Relaxed surfaces of Pb3O5 (Cmce)

Miller indices refer to the conventional cell with roughly a = 8.0 Å, b = 23.0 Å, c = 11.1 Å. A slab's termination, or an adsorbate's site, needn't be the most stable one. Unless it was free, the lattice is the bulk crystal's, which may come from another functional.

A (010) slab with H added as an adsorbate (1 H, 40 O and 24 Pb atoms, net moment 1 μB), relaxed in r2SCAN with the first 16 atoms held:
65
Lattice="7.9177 0 0 0 10.9015 0 0 0 26.2934" pbc="T T F"
O 3.954 7.811 5.296
O 7.916 8.57 5.306
Pb 1.975 8.181 6.069
Pb 5.936 8.179 6.074
O 1.668 6.504 7.244
O 6.238 6.493 7.242
O 2.278 9.841 7.27
O 5.636 9.859 7.25
Pb 0.003 5.352 8.049
Pb 3.953 0.1 8.05
Pb -0.001 0.331 8.245
Pb 3.96 5.116 8.246
O 2.269 1.323 8.48
O 5.616 1.342 8.476
O 1.69 4.132 8.483
O 6.257 4.111 8.474
O 7.868 6.374 9.927
O 3.888 9.966 9.915
Pb 1.983 2.707 10.045
Pb 5.933 2.749 10.041
O 7.906 1.775 10.12
O 3.961 3.67 10.122
O 3.935 6.523 10.22
Pb 6.008 8.01 10.163
Pb 2.047 8.326 10.209
O 0.014 9.836 10.192
O 5.666 1.313 11.637
O 1.736 4.146 11.645
O 2.279 1.347 11.663
O 6.344 4.024 11.687
Pb 7.569 0.059 11.874
Pb 0.001 5.456 11.899
Pb 3.573 5.459 11.943
Pb 3.948 10.881 11.878
O 5.73 9.586 12.141
O 6.33 6.881 12.18
O 2.459 9.394 12.234
O 1.716 6.77 12.265
O 7.872 1.061 13.64
O 3.992 4.382 13.645
Pb 2.03 2.504 13.718
Pb 5.987 2.868 13.702
O 3.905 0.988 13.796
O 3.978 7.212 13.814
Pb 5.953 8.192 13.816
O 0.037 9.089 13.836
O 7.903 4.465 13.859
Pb 2.007 8.189 13.962
O 5.601 9.696 15.254
O 6.232 6.778 15.418
O 1.633 6.671 15.465
O 2.364 9.603 15.53
Pb 4.168 5.711 15.583
Pb 7.747 10.64 15.627
Pb 3.929 0.081 15.694
Pb 7.867 5.465 15.69
O 2.396 1.528 16.252
O 6.278 4.196 16.325
O 5.593 1.079 16.553
O 1.279 4.546 17.27
H 1.949 5.234 17.395
Pb 5.943 2.715 17.819
Pb 2.012 2.55 18.072
O 7.823 2.09 18.487
O 4.054 3.262 18.555

A (010) slab (40 O and 24 Pb atoms), relaxed in r2SCAN with the first 32 atoms held:
64
Lattice="7.9177 0 0 0 10.9015 0 0 0 26.2934" pbc="T T F"
O 0 6.264 11.15
O 3.959 10.089 11.15
Pb 1.979 2.725 11.343
Pb 5.938 2.725 11.343
Pb 1.979 8.176 11.325
Pb 5.938 8.176 11.325
O 0 1.787 11.443
O 3.959 3.664 11.443
O 3.959 6.6 11.436
O 0 9.753 11.436
O 2.254 1.344 12.954
O 5.664 1.344 12.954
O 1.705 4.107 12.954
O 6.213 4.107 12.954
Pb 0 0 13.147
Pb 3.959 0 13.147
Pb 0 5.451 13.147
Pb 3.959 5.451 13.147
O 1.705 6.794 13.339
O 6.213 6.794 13.339
O 2.254 9.558 13.339
O 5.664 9.558 13.339
O 0 1.149 14.857
O 3.959 4.302 14.857
O 3.959 7.238 14.851
O 0 9.114 14.851
Pb 1.979 2.725 14.968
Pb 5.938 2.725 14.968
Pb 1.979 8.176 14.95
Pb 5.938 8.176 14.95
O 3.959 0.813 15.144
O 0 4.638 15.144
O 3.959 7.792 6.553
O 0 8.56 6.553
Pb 1.979 8.176 7.318
Pb 5.938 8.176 7.318
O 1.675 6.499 8.496
O 6.242 6.499 8.496
O 2.284 9.854 8.496
O 5.634 9.854 8.496
Pb 3.959 0.099 9.299
Pb 0 5.351 9.299
Pb 0 0.336 9.496
Pb 3.959 5.115 9.496
O 2.288 1.334 9.729
O 5.63 1.334 9.729
O 1.671 4.117 9.729
O 6.246 4.117 9.729
O 1.671 6.784 16.564
O 6.246 6.784 16.564
O 2.288 9.568 16.564
O 5.63 9.568 16.564
Pb 3.959 5.786 16.798
Pb 0 10.566 16.798
Pb 0 5.55 16.995
Pb 3.959 10.802 16.995
O 2.284 1.048 17.797
O 5.634 1.048 17.797
O 1.675 4.403 17.797
O 6.242 4.403 17.797
Pb 1.979 2.725 18.975
Pb 5.938 2.725 18.975
O 0 2.341 19.741
O 3.959 3.109 19.741

A (010) slab with CO added as an adsorbate (1 C, 41 O and 24 Pb atoms), relaxed in r2SCAN with the first 34 atoms held:
66
Lattice="7.9177 0 0 0 10.9015 0 0 0 26.2934" pbc="T T F"
O 3.959 7.792 5.303
O 0 8.56 5.303
Pb 1.979 8.176 6.068
Pb 5.938 8.176 6.068
O 1.675 6.499 7.246
O 6.242 6.499 7.246
O 2.284 9.854 7.246
O 5.634 9.854 7.246
Pb 3.959 0.099 8.049
Pb 0 5.351 8.049
Pb 0 0.336 8.246
Pb 3.959 5.115 8.246
O 2.288 1.334 8.479
O 5.63 1.334 8.479
O 1.671 4.117 8.479
O 6.246 4.117 8.479
O 0 6.264 9.9
O 3.959 10.089 9.9
Pb 1.979 2.725 10.093
Pb 5.938 2.725 10.093
Pb 1.979 8.176 10.075
Pb 5.938 8.176 10.075
O 0 1.787 10.193
O 3.959 3.664 10.193
O 3.959 6.6 10.186
O 0 9.753 10.186
O 2.254 1.344 11.704
O 5.664 1.344 11.704
O 1.705 4.107 11.704
O 6.213 4.107 11.704
Pb 0 0 11.897
Pb 3.959 0 11.897
Pb 0 5.451 11.897
Pb 3.959 5.451 11.897
O 1.681 6.824 12.096
O 6.234 6.823 12.092
O 2.276 9.53 12.096
O 5.642 9.529 12.095
O 7.916 1.081 13.634
O 3.962 4.375 13.638
Pb 1.979 2.72 13.677
Pb 5.943 2.727 13.681
O 3.959 7.207 13.681
O 0 9.144 13.687
O 3.953 1.011 13.838
O 0 4.434 13.835
Pb 1.98 8.177 13.76
Pb 5.94 8.174 13.756
O 1.637 6.736 15.302
O 6.273 6.727 15.291
O 2.331 9.601 15.31
O 5.607 9.618 15.296
Pb 3.975 5.77 15.575
Pb 7.884 10.575 15.589
Pb 3.961 -0.001 15.675
Pb 0 5.447 15.672
O 5.642 1.076 16.53
O 1.679 4.381 16.55
O 6.243 4.363 16.523
O 2.287 1.045 16.577
Pb 1.984 2.722 17.745
Pb 5.942 2.723 17.748
C 1.369 8.413 17.889
O 2.375 8.174 18.339
O 0.001 2.346 18.516
O 3.967 3.103 18.514

A (010) slab with CO added as an adsorbate (1 C, 41 O and 24 Pb atoms), relaxed in r2SCAN with the first 34 atoms held:
66
Lattice="7.9177 0 0 0 10.9015 0 0 0 26.2934" pbc="T T F"
O 3.959 7.792 5.303
O 0 8.56 5.303
Pb 1.979 8.176 6.068
Pb 5.938 8.176 6.068
O 1.675 6.499 7.246
O 6.242 6.499 7.246
O 2.284 9.854 7.246
O 5.634 9.854 7.246
Pb 3.959 0.099 8.049
Pb 0 5.351 8.049
Pb 0 0.336 8.246
Pb 3.959 5.115 8.246
O 2.288 1.334 8.479
O 5.63 1.334 8.479
O 1.671 4.117 8.479
O 6.246 4.117 8.479
O 0 6.264 9.9
O 3.959 10.089 9.9
Pb 1.979 2.725 10.093
Pb 5.938 2.725 10.093
Pb 1.979 8.176 10.075
Pb 5.938 8.176 10.075
O 0 1.787 10.193
O 3.959 3.664 10.193
O 3.959 6.6 10.186
O 0 9.753 10.186
O 2.254 1.344 11.704
O 5.664 1.344 11.704
O 1.705 4.107 11.704
O 6.213 4.107 11.704
Pb 0 0 11.897
Pb 3.959 0 11.897
Pb 0 5.451 11.897
Pb 3.959 5.451 11.897
O 1.71 6.801 12.123
O 6.26 6.839 12.113
O 2.275 9.534 12.1
O 5.636 9.527 12.113
O 7.885 1.06 13.634
O 3.983 4.388 13.636
Pb 1.972 2.709 13.725
Pb 5.921 2.702 13.654
O 3.992 7.224 13.703
Pb 2.005 8.184 13.743
O 0.009 9.124 13.683
O 3.967 1.031 13.827
Pb 5.953 8.19 13.814
O 7.906 4.429 13.878
O 6.441 6.708 15.316
O 2.213 9.596 15.332
O 5.463 9.662 15.329
O 1.82 6.798 15.364
Pb 3.943 5.768 15.583
Pb 0.064 10.574 15.594
Pb 3.8 0.03 15.659
Pb 0.214 5.503 15.66
O 1.826 1.195 16.062
O 1.998 4.287 16.205
O 4.399 1.467 17.036
Pb 2.113 2.654 17.49
O 7.252 4.918 17.562
O 7.77 2.726 17.918
C 6.962 3.729 18.002
O 5.818 3.603 18.542
Pb 4.949 1.597 19.153
O 2.953 2.514 19.31

A (010) slab (40 O and 24 Pb atoms), relaxed in r2SCAN with the first 34 atoms held:
64
Lattice="7.9177 0 0 0 10.9015 0 0 0 26.2934" pbc="T T F"
O 3.959 7.792 5.303
O 0 8.56 5.303
Pb 1.979 8.176 6.068
Pb 5.938 8.176 6.068
O 1.675 6.499 7.246
O 6.242 6.499 7.246
O 2.284 9.854 7.246
O 5.634 9.854 7.246
Pb 3.959 0.099 8.049
Pb 0 5.351 8.049
Pb 0 0.336 8.246
Pb 3.959 5.115 8.246
O 2.288 1.334 8.479
O 5.63 1.334 8.479
O 1.671 4.117 8.479
O 6.246 4.117 8.479
O 0 6.264 9.9
O 3.959 10.089 9.9
Pb 1.979 2.725 10.093
Pb 5.938 2.725 10.093
Pb 1.979 8.176 10.075
Pb 5.938 8.176 10.075
O 0 1.787 10.193
O 3.959 3.664 10.193
O 3.959 6.6 10.186
O 0 9.753 10.186
O 2.254 1.344 11.704
O 5.664 1.344 11.704
O 1.705 4.107 11.704
O 6.213 4.107 11.704
Pb 0 0 11.897
Pb 3.959 0 11.897
Pb 0 5.451 11.897
Pb 3.959 5.451 11.897
O 1.684 6.823 12.093
O 6.236 6.823 12.094
O 2.275 9.529 12.094
O 5.641 9.528 12.094
O -0.001 1.074 13.641
O 3.96 4.376 13.64
Pb 1.98 2.723 13.68
Pb 5.939 2.727 13.682
O 3.96 7.206 13.682
O 7.916 9.144 13.683
O 3.957 1.013 13.835
O 7.916 4.436 13.834
Pb 1.979 8.176 13.759
Pb 5.938 8.175 13.759
O 1.64 6.735 15.297
O 6.278 6.736 15.299
O 2.318 9.617 15.298
O 5.599 9.614 15.3
Pb 3.959 5.774 15.577
Pb 7.914 10.575 15.579
Pb 3.959 0 15.671
Pb 0 5.449 15.67
O 2.282 1.071 16.537
O 5.637 1.075 16.53
O 1.678 4.377 16.534
O 6.239 4.373 16.529
Pb 1.98 2.725 17.739
Pb 5.938 2.725 17.742
O 7.917 2.346 18.51
O 3.96 3.103 18.51
